Relaxed structures from a DFT study of Ti(CH3CH(CH2)CH3)CpCl2 adsorbed on Al-terminated γ-TiAl(110)

They can include metastable forms and reference structures, such as a clean host or a free molecule. Learned potentials proposed many of the starting structures, and made any amorphous part.

A slab (Al64C9Cl2H14Ti49, net moment 0.4 μB), relaxed in rev-vdW-DF2 with the first 64 atoms held:
138
Lattice="13.8647 0 0 -4.3372 13.1689 0 0 0 27.5" pbc="T T F"
Al 5.795 0.823 6
Al 12.727 0.823 6
Al 3.519 2.469 6
Al 10.452 2.469 6
Al 1.244 4.115 6
Al 8.177 4.115 6
Al -1.031 5.761 6
Al 5.901 5.761 6
Al 3.626 7.407 6
Al 10.559 7.407 6
Al 1.351 9.054 6
Al 8.283 9.054 6
Al -0.924 10.7 6
Al 6.008 10.7 6
Al -3.2 12.346 6
Al 3.733 12.346 6
Ti 3.466 0 7.404
Ti 10.399 0 7.404
Ti 1.191 1.646 7.404
Ti 8.123 1.646 7.404
Ti -1.084 3.292 7.404
Ti 5.848 3.292 7.404
Ti 3.573 4.938 7.404
Ti 10.505 4.938 7.404
Ti 1.298 6.584 7.404
Ti 8.23 6.584 7.404
Ti -0.978 8.23 7.404
Ti 5.955 8.23 7.404
Ti -3.253 9.877 7.404
Ti 3.679 9.877 7.404
Ti 1.404 11.523 7.404
Ti 8.337 11.523 7.404
Al 5.795 0.823 8.808
Al 12.727 0.823 8.808
Al 3.519 2.469 8.808
Al 10.452 2.469 8.808
Al 1.244 4.115 8.808
Al 8.177 4.115 8.808
Al -1.031 5.761 8.808
Al 5.901 5.761 8.808
Al 3.626 7.407 8.808
Al 10.559 7.407 8.808
Al 1.351 9.054 8.808
Al 8.283 9.054 8.808
Al -0.924 10.7 8.808
Al 6.008 10.7 8.808
Al -3.2 12.346 8.808
Al 3.733 12.346 8.808
Ti 3.466 0 10.212
Ti 10.399 0 10.212
Ti 1.191 1.646 10.212
Ti 8.123 1.646 10.212
Ti -1.084 3.292 10.212
Ti 5.848 3.292 10.212
Ti 3.573 4.938 10.212
Ti 10.505 4.938 10.212
Ti 1.298 6.584 10.212
Ti 8.23 6.584 10.212
Ti -0.978 8.23 10.212
Ti 5.955 8.23 10.212
Ti -3.253 9.877 10.212
Ti 3.679 9.877 10.212
Ti 1.404 11.523 10.212
Ti 8.337 11.523 10.212
Al 5.789 0.826 11.632
Al 12.724 0.815 11.628
Al 3.513 2.466 11.639
Al 10.446 2.476 11.623
Al 1.243 4.103 11.64
Al 8.171 4.128 11.634
Al -1.024 5.749 11.632
Al 5.905 5.772 11.64
Al 3.633 7.409 11.638
Al 10.564 7.403 11.622
Al 1.358 9.049 11.631
Al 8.284 9.062 11.626
Al -0.923 10.692 11.625
Al 6.011 10.714 11.625
Al -3.203 12.333 11.621
Al 3.729 12.352 11.626
Ti 10.4 0.031 13.035
Ti 8.112 1.662 13.045
Ti 10.507 4.942 13.039
Ti -0.964 8.214 13.037
Ti 10.602 9.85 13.031
Ti 1.4 11.517 13.045
Ti -0.882 13.153 13.048
Ti 1.165 1.604 13.064
Ti 5.838 3.304 13.061
Ti 12.767 3.252 13.064
Ti 3.576 4.938 13.068
Ti 1.31 6.569 13.058
Ti 8.247 6.628 13.064
Ti 5.978 8.268 13.06
Ti 3.689 9.887 13.052
Ti 8.334 11.521 13.072
Al -0.926 10.679 14.347
Al -3.199 12.301 14.343
Al 3.721 12.356 14.34
Al 5.784 0.823 14.364
Al 3.504 2.454 14.37
Al 10.432 2.485 14.351
Al 1.233 4.083 14.377
Al 8.174 4.14 14.362
Al -1.023 5.742 14.361
Al 5.917 5.794 14.377
Al 3.642 7.418 14.371
Al 10.585 7.401 14.352
Al 1.359 9.048 14.365
Al 6.014 10.749 14.353
Al 12.72 0.799 14.502
Al 8.295 9.082 14.516
H -3.766 11.471 16.832
Cl 12.619 0.613 16.891
Cl 8.312 9.156 16.898
H 5.031 10.235 16.932
H 5.189 12.937 17.028
H -1.696 10.221 17.163
H -1.73 12.782 17.19
Ti 7.785 11.47 17.504
C 5.517 10.827 17.706
C 5.577 12.242 17.772
H 1.247 0.484 17.939
H -3.038 9.298 17.879
C -3.337 11.472 17.889
C -2.453 10.224 17.966
C -2.482 12.74 17.995
C 6.205 10.31 18.838
H -1.923 10.212 18.931
C 9.388 11.446 18.903
C 6.295 12.595 18.945
H -1.951 12.738 18.96
H 6.364 9.257 19.057
H 10.883 0.436 19.257
H 9.386 10.535 19.52
C 6.682 11.401 19.604
H 9.378 12.33 19.557
H 7.242 11.335 20.531

A slab (Al64C9Cl2H14Ti49), relaxed in rev-vdW-DF2 with the first 64 atoms held:
138
Lattice="13.8647 0 0 -4.3372 13.1689 0 0 0 27.5" pbc="T T F"
Al 5.795 0.823 6
Al 12.727 0.823 6
Al 3.519 2.469 6
Al 10.452 2.469 6
Al 1.244 4.115 6
Al 8.177 4.115 6
Al -1.031 5.761 6
Al 5.901 5.761 6
Al 3.626 7.407 6
Al 10.559 7.407 6
Al 1.351 9.054 6
Al 8.283 9.054 6
Al -0.924 10.7 6
Al 6.008 10.7 6
Al -3.2 12.346 6
Al 3.733 12.346 6
Ti 3.466 0 7.404
Ti 10.399 0 7.404
Ti 1.191 1.646 7.404
Ti 8.123 1.646 7.404
Ti -1.084 3.292 7.404
Ti 5.848 3.292 7.404
Ti 3.573 4.938 7.404
Ti 10.505 4.938 7.404
Ti 1.298 6.584 7.404
Ti 8.23 6.584 7.404
Ti -0.978 8.23 7.404
Ti 5.955 8.23 7.404
Ti -3.253 9.877 7.404
Ti 3.679 9.877 7.404
Ti 1.404 11.523 7.404
Ti 8.337 11.523 7.404
Al 5.795 0.823 8.808
Al 12.727 0.823 8.808
Al 3.519 2.469 8.808
Al 10.452 2.469 8.808
Al 1.244 4.115 8.808
Al 8.177 4.115 8.808
Al -1.031 5.761 8.808
Al 5.901 5.761 8.808
Al 3.626 7.407 8.808
Al 10.559 7.407 8.808
Al 1.351 9.054 8.808
Al 8.283 9.054 8.808
Al -0.924 10.7 8.808
Al 6.008 10.7 8.808
Al -3.2 12.346 8.808
Al 3.733 12.346 8.808
Ti 3.466 0 10.212
Ti 10.399 0 10.212
Ti 1.191 1.646 10.212
Ti 8.123 1.646 10.212
Ti -1.084 3.292 10.212
Ti 5.848 3.292 10.212
Ti 3.573 4.938 10.212
Ti 10.505 4.938 10.212
Ti 1.298 6.584 10.212
Ti 8.23 6.584 10.212
Ti -0.978 8.23 10.212
Ti 5.955 8.23 10.212
Ti -3.253 9.877 10.212
Ti 3.679 9.877 10.212
Ti 1.404 11.523 10.212
Ti 8.337 11.523 10.212
Al 5.799 0.821 11.618
Al 12.732 0.825 11.606
Al 3.52 2.465 11.615
Al 10.436 2.49 11.631
Al 1.224 4.116 11.616
Al -1.071 5.759 11.635
Al 5.912 5.762 11.634
Al 3.626 7.401 11.633
Al 10.541 7.392 11.646
Al 8.297 9.029 11.642
Al 1.374 9.054 11.621
Al -0.915 10.713 11.62
Al 6.02 10.701 11.629
Al -3.19 12.346 11.621
Al 3.743 12.344 11.627
Al 8.166 4.134 11.665
Ti 3.487 0.01 13.043
Ti 10.419 0.026 13.05
Ti 8.127 1.623 13.039
Ti 1.194 1.651 13.018
Ti 5.849 3.29 13.046
Ti 12.75 3.286 12.99
Ti 3.511 4.908 13.019
Ti 5.974 8.231 13.015
Ti -0.911 8.28 13.002
Ti 3.708 9.879 13.042
Ti 1.422 11.522 13.043
Ti 8.352 11.551 13.023
Ti 1.263 6.574 13.062
Ti -3.237 9.877 13.058
Ti 10.413 4.939 13.157
Ti 8.237 6.544 13.348
Al 5.815 0.827 14.35
Al 12.755 0.833 14.327
Al 3.506 2.461 14.339
Al -1.094 5.725 14.347
Al 5.75 5.686 14.325
Al 3.626 7.41 14.345
Al 6.022 10.7 14.349
Al -3.179 12.358 14.347
Al 1.191 4.101 14.357
Al 10.712 7.524 14.352
Al 1.38 9.055 14.364
Al 8.336 9.175 14.359
Al -0.905 10.707 14.365
Al 3.758 12.35 14.366
Al 10.431 2.428 14.454
Al 8.047 3.907 14.719
Cl 8.004 6.89 15.909
Ti 10.127 5.424 16.148
H 5.645 2.5 16.536
Cl 10.855 2.94 16.638
H -0.857 6.95 16.564
C 7.884 3.994 16.798
H 10.777 8.45 16.823
H 8.091 1.813 16.852
H 7.005 4.644 16.962
C -1.77 6.642 17.075
C 10.908 7.434 17.193
H 8.661 4.499 17.423
C 6.119 2.352 17.52
C 7.627 2.614 17.46
H 5.902 1.327 17.859
H -1.227 4.664 17.933
C 11.925 5.48 17.854
C 10.035 6.758 18.096
H 5.634 3.054 18.22
H 9.069 7.119 18.438
C 10.657 5.55 18.49
C 8.207 2.52 18.876
H 9.302 2.62 18.87
H 10.241 4.803 19.162
H 7.962 1.55 19.337
H 7.785 3.312 19.517

A slab (Al64C9Cl2H14Ti49, net moment 0.3 μB), relaxed in rev-vdW-DF2 with the first 64 atoms held:
138
Lattice="13.8647 0 0 -4.3372 13.1689 0 0 0 27.5" pbc="T T F"
Al 5.795 0.823 6
Al 12.727 0.823 6
Al 3.519 2.469 6
Al 10.452 2.469 6
Al 1.244 4.115 6
Al 8.177 4.115 6
Al -1.031 5.761 6
Al 5.901 5.761 6
Al 3.626 7.407 6
Al 10.559 7.407 6
Al 1.351 9.054 6
Al 8.283 9.054 6
Al -0.924 10.7 6
Al 6.008 10.7 6
Al -3.2 12.346 6
Al 3.733 12.346 6
Ti 3.466 0 7.404
Ti 10.399 0 7.404
Ti 1.191 1.646 7.404
Ti 8.123 1.646 7.404
Ti -1.084 3.292 7.404
Ti 5.848 3.292 7.404
Ti 3.573 4.938 7.404
Ti 10.505 4.938 7.404
Ti 1.298 6.584 7.404
Ti 8.23 6.584 7.404
Ti -0.978 8.23 7.404
Ti 5.955 8.23 7.404
Ti -3.253 9.877 7.404
Ti 3.679 9.877 7.404
Ti 1.404 11.523 7.404
Ti 8.337 11.523 7.404
Al 5.795 0.823 8.808
Al 12.727 0.823 8.808
Al 3.519 2.469 8.808
Al 10.452 2.469 8.808
Al 1.244 4.115 8.808
Al 8.177 4.115 8.808
Al -1.031 5.761 8.808
Al 5.901 5.761 8.808
Al 3.626 7.407 8.808
Al 10.559 7.407 8.808
Al 1.351 9.054 8.808
Al 8.283 9.054 8.808
Al -0.924 10.7 8.808
Al 6.008 10.7 8.808
Al -3.2 12.346 8.808
Al 3.733 12.346 8.808
Ti 3.466 0 10.212
Ti 10.399 0 10.212
Ti 1.191 1.646 10.212
Ti 8.123 1.646 10.212
Ti -1.084 3.292 10.212
Ti 5.848 3.292 10.212
Ti 3.573 4.938 10.212
Ti 10.505 4.938 10.212
Ti 1.298 6.584 10.212
Ti 8.23 6.584 10.212
Ti -0.978 8.23 10.212
Ti 5.955 8.23 10.212
Ti -3.253 9.877 10.212
Ti 3.679 9.877 10.212
Ti 1.404 11.523 10.212
Ti 8.337 11.523 10.212
Al 5.803 0.82 11.626
Al 12.731 0.828 11.625
Al 3.521 2.465 11.621
Al 10.449 2.476 11.621
Al 1.24 4.11 11.627
Al 8.169 4.12 11.628
Al -1.038 5.762 11.624
Al 5.889 5.763 11.636
Al 3.619 7.4 11.642
Al 10.552 7.413 11.629
Al 1.354 9.043 11.637
Al 8.279 9.064 11.636
Al -0.919 10.692 11.629
Al 6.014 10.709 11.642
Al -3.194 12.345 11.625
Al 3.744 12.346 11.636
Ti 1.195 1.642 13.033
Ti 8.13 1.652 13.045
Ti 5.841 3.291 13.043
Ti 12.777 3.294 13.034
Ti 10.489 4.95 13.034
Ti -0.981 8.221 13.048
Ti -3.252 9.883 13.048
Ti 1.419 11.512 13.049
Ti -0.854 13.158 13.029
Ti 10.431 0.033 13.066
Ti 3.539 4.909 13.068
Ti 1.275 6.542 13.07
Ti 8.212 6.596 13.05
Ti 5.944 8.238 13.064
Ti 3.688 9.873 13.065
Ti 8.356 11.562 13.069
Al 3.522 2.445 14.341
Al 10.446 2.5 14.347
Al 5.806 0.819 14.352
Al 8.164 4.124 14.36
Al -1.06 5.753 14.354
Al 5.881 5.757 14.368
Al 3.608 7.388 14.376
Al 10.546 7.414 14.361
Al 1.351 9.037 14.369
Al 8.281 9.072 14.367
Al -0.915 10.693 14.359
Al 6.023 10.724 14.376
Al -3.172 12.352 14.356
Al 3.75 12.353 14.368
Al 12.765 0.872 14.472
Al 1.207 4.059 14.476
H 2.046 1.053 16.844
Cl 12.611 1.109 17.001
Cl 1.027 4.035 17.05
H -0.027 12.759 16.952
H 4.334 2.176 17.165
C 1.999 0.82 17.94
C -0.153 12.719 18.047
H -2.85 13.005 18.024
Ti 0.427 2.13 18.257
C 4.178 2.059 18.252
H -0.677 11.782 18.289
C 3.398 0.774 18.543
H 0.851 12.679 18.502
H 3.647 2.958 18.6
H 5.173 2.038 18.723
H 3.295 0.675 19.642
H 11.944 3.374 19.657
C 12.887 2.919 19.95
H 0.428 4.658 19.97
H 12.362 0.748 20.108
C 0.259 3.594 20.114
C 13.11 1.534 20.18
C 1.248 2.631 20.432
C 0.623 1.357 20.472
H 2.307 2.827 20.584
H 1.118 0.411 20.676

A slab (Al64C9Cl2H14Ti49, net moment 0.3 μB), relaxed in rev-vdW-DF2 with the first 64 atoms held:
138
Lattice="13.8647 0 0 -4.3372 13.1689 0 0 0 27.5" pbc="T T F"
Al 5.795 0.823 6
Al 12.727 0.823 6
Al 3.519 2.469 6
Al 10.452 2.469 6
Al 1.244 4.115 6
Al 8.177 4.115 6
Al -1.031 5.761 6
Al 5.901 5.761 6
Al 3.626 7.407 6
Al 10.559 7.407 6
Al 1.351 9.054 6
Al 8.283 9.054 6
Al -0.924 10.7 6
Al 6.008 10.7 6
Al -3.2 12.346 6
Al 3.733 12.346 6
Ti 3.466 0 7.404
Ti 10.399 0 7.404
Ti 1.191 1.646 7.404
Ti 8.123 1.646 7.404
Ti -1.084 3.292 7.404
Ti 5.848 3.292 7.404
Ti 3.573 4.938 7.404
Ti 10.505 4.938 7.404
Ti 1.298 6.584 7.404
Ti 8.23 6.584 7.404
Ti -0.978 8.23 7.404
Ti 5.955 8.23 7.404
Ti -3.253 9.877 7.404
Ti 3.679 9.877 7.404
Ti 1.404 11.523 7.404
Ti 8.337 11.523 7.404
Al 5.795 0.823 8.808
Al 12.727 0.823 8.808
Al 3.519 2.469 8.808
Al 10.452 2.469 8.808
Al 1.244 4.115 8.808
Al 8.177 4.115 8.808
Al -1.031 5.761 8.808
Al 5.901 5.761 8.808
Al 3.626 7.407 8.808
Al 10.559 7.407 8.808
Al 1.351 9.054 8.808
Al 8.283 9.054 8.808
Al -0.924 10.7 8.808
Al 6.008 10.7 8.808
Al -3.2 12.346 8.808
Al 3.733 12.346 8.808
Ti 3.466 0 10.212
Ti 10.399 0 10.212
Ti 1.191 1.646 10.212
Ti 8.123 1.646 10.212
Ti -1.084 3.292 10.212
Ti 5.848 3.292 10.212
Ti 3.573 4.938 10.212
Ti 10.505 4.938 10.212
Ti 1.298 6.584 10.212
Ti 8.23 6.584 10.212
Ti -0.978 8.23 10.212
Ti 5.955 8.23 10.212
Ti -3.253 9.877 10.212
Ti 3.679 9.877 10.212
Ti 1.404 11.523 10.212
Ti 8.337 11.523 10.212
Al 5.787 0.829 11.632
Al 12.722 0.813 11.637
Al 3.517 2.472 11.638
Al 10.452 2.463 11.631
Al 1.248 4.113 11.637
Al 8.178 4.12 11.631
Al -1.023 5.756 11.632
Al 5.908 5.771 11.632
Al 3.635 7.415 11.628
Al 10.568 7.4 11.62
Al 1.355 9.056 11.629
Al 8.286 9.052 11.623
Al -0.929 10.699 11.629
Al 6.005 10.701 11.625
Al -3.209 12.34 11.635
Al 3.723 12.352 11.621
Ti 8.117 1.656 13.046
Ti 10.514 4.925 13.044
Ti 8.248 6.6 13.049
Ti -0.964 8.228 13.043
Ti 3.688 9.896 13.042
Ti 10.603 9.857 13.04
Ti 1.389 11.526 13.043
Ti 6.042 13.149 13.05
Ti 1.181 1.634 13.062
Ti 5.849 3.311 13.057
Ti 12.784 3.275 13.057
Ti 3.587 4.956 13.057
Ti 1.317 6.591 13.053
Ti 5.981 8.264 13.057
Ti 8.309 11.489 13.061
Ti -0.89 13.165 13.056
Al 10.584 7.387 14.341
Al 3.704 12.36 14.345
Al 5.781 0.832 14.363
Al 12.707 0.792 14.372
Al 3.517 2.476 14.37
Al 10.448 2.455 14.364
Al 1.253 4.116 14.37
Al 8.183 4.126 14.366
Al -1.016 5.754 14.362
Al 5.923 5.792 14.369
Al 3.648 7.436 14.353
Al 1.36 9.063 14.362
Al -0.937 10.691 14.364
Al -3.225 12.317 14.37
Al 8.298 9.043 14.461
Al 5.988 10.7 14.47
H 5.641 7.706 16.872
H 4.011 5.498 17.024
Cl 8.694 9.031 16.963
Cl 5.707 10.865 17.011
H 3.124 7.929 17.214
H 6.619 6.764 18.034
C 5.782 7.494 17.964
C 4.194 5.519 18.112
H 5.032 4.838 18.322
C 3.314 7.872 18.301
Ti 6.804 9.267 18.299
H 3.294 5.123 18.61
C 4.502 6.948 18.586
H 3.493 8.9 18.649
H 2.393 7.498 18.775
H 4.648 6.902 19.683
H 8.507 11.306 19.678
C 7.811 10.527 19.98
H 5.849 11.6 20.019
H 9.127 8.72 20.132
C 8.136 9.161 20.209
C 6.411 10.68 20.157
C 6.932 8.475 20.517
C 5.868 9.414 20.485
H 4.817 9.191 20.648
H 6.836 7.411 20.72

A slab (Al64C9Cl2H14Ti49), relaxed in rev-vdW-DF2 with the first 64 atoms held:
138
Lattice="13.8647 0 0 -4.3372 13.1689 0 0 0 27.5" pbc="T T F"
Al 5.795 0.823 6
Al 12.727 0.823 6
Al 3.519 2.469 6
Al 10.452 2.469 6
Al 1.244 4.115 6
Al 8.177 4.115 6
Al -1.031 5.761 6
Al 5.901 5.761 6
Al 3.626 7.407 6
Al 10.559 7.407 6
Al 1.351 9.054 6
Al 8.283 9.054 6
Al -0.924 10.7 6
Al 6.008 10.7 6
Al -3.2 12.346 6
Al 3.733 12.346 6
Ti 3.466 0 7.404
Ti 10.399 0 7.404
Ti 1.191 1.646 7.404
Ti 8.123 1.646 7.404
Ti -1.084 3.292 7.404
Ti 5.848 3.292 7.404
Ti 3.573 4.938 7.404
Ti 10.505 4.938 7.404
Ti 1.298 6.584 7.404
Ti 8.23 6.584 7.404
Ti -0.978 8.23 7.404
Ti 5.955 8.23 7.404
Ti -3.253 9.877 7.404
Ti 3.679 9.877 7.404
Ti 1.404 11.523 7.404
Ti 8.337 11.523 7.404
Al 5.795 0.823 8.808
Al 12.727 0.823 8.808
Al 3.519 2.469 8.808
Al 10.452 2.469 8.808
Al 1.244 4.115 8.808
Al 8.177 4.115 8.808
Al -1.031 5.761 8.808
Al 5.901 5.761 8.808
Al 3.626 7.407 8.808
Al 10.559 7.407 8.808
Al 1.351 9.054 8.808
Al 8.283 9.054 8.808
Al -0.924 10.7 8.808
Al 6.008 10.7 8.808
Al -3.2 12.346 8.808
Al 3.733 12.346 8.808
Ti 3.466 0 10.212
Ti 10.399 0 10.212
Ti 1.191 1.646 10.212
Ti 8.123 1.646 10.212
Ti -1.084 3.292 10.212
Ti 5.848 3.292 10.212
Ti 3.573 4.938 10.212
Ti 10.505 4.938 10.212
Ti 1.298 6.584 10.212
Ti 8.23 6.584 10.212
Ti -0.978 8.23 10.212
Ti 5.955 8.23 10.212
Ti -3.253 9.877 10.212
Ti 3.679 9.877 10.212
Ti 1.404 11.523 10.212
Ti 8.337 11.523 10.212
Al 5.8 0.805 11.637
Al 12.724 0.825 11.626
Al 3.517 2.463 11.622
Al 10.455 2.472 11.626
Al 1.241 4.119 11.628
Al 8.173 4.123 11.627
Al -1.026 5.761 11.631
Al 5.902 5.757 11.63
Al 3.629 7.41 11.619
Al 10.559 7.407 11.628
Al 1.351 9.064 11.646
Al 8.285 9.053 11.624
Al -0.917 10.699 11.622
Al 6.003 10.699 11.618
Al 3.719 12.344 11.633
Al -3.197 12.351 11.613
Ti 1.199 1.653 13.043
Ti 8.146 1.679 13.033
Ti 12.774 3.288 13.047
Ti 3.564 4.92 13.032
Ti 10.505 4.941 13.05
Ti -0.982 8.208 13.048
Ti 5.961 8.237 13.042
Ti -3.238 9.883 13.036
Ti 8.331 11.525 13.019
Ti -0.856 13.162 13.044
Ti 5.829 3.235 13.056
Ti 1.31 6.625 13.064
Ti 8.235 6.595 13.052
Ti 3.671 9.892 13.054
Ti 6.035 13.165 13.05
Ti 1.39 11.509 13.166
Al 12.718 0.818 14.349
Al 1.234 4.12 14.336
Al 5.899 5.738 14.34
Al 3.654 7.382 14.321
Al 6.024 10.698 14.336
Al -3.224 12.358 14.318
Al 10.448 2.467 14.371
Al 8.164 4.115 14.355
Al -1.025 5.764 14.367
Al 10.567 7.42 14.373
Al 8.298 9.068 14.352
Al -1.001 10.658 14.425
Al 5.817 0.844 14.515
Al 3.528 2.485 14.466
Al 3.772 12.392 14.455
Al 1.356 9.035 14.594
Ti 1.353 11.483 15.844
H 1.528 6.497 16.399
C 5.24 0.775 16.726
C 1.673 9.274 16.735
H 2.975 0.811 16.752
C 3.905 1.374 16.764
H 2.728 8.95 16.802
Cl -0.87 11.173 16.762
Cl 3.554 11.972 16.795
H -0.232 8.224 16.948
C 6.162 1.877 16.993
C 4.047 2.747 16.985
H 7.242 1.765 17.074
C 5.442 3.048 17.117
H 3.232 3.458 17.118
H 5.858 4.042 17.272
H 1.044 13.03 17.335
C 1.349 6.845 17.428
H 1.672 10.18 17.396
C 0.75 8.253 17.459
H 0.674 6.124 17.916
H 2.313 6.827 17.965
C 0.508 8.671 18.916
H 0.038 9.663 18.98
H -0.151 7.95 19.423
H 1.462 8.704 19.467
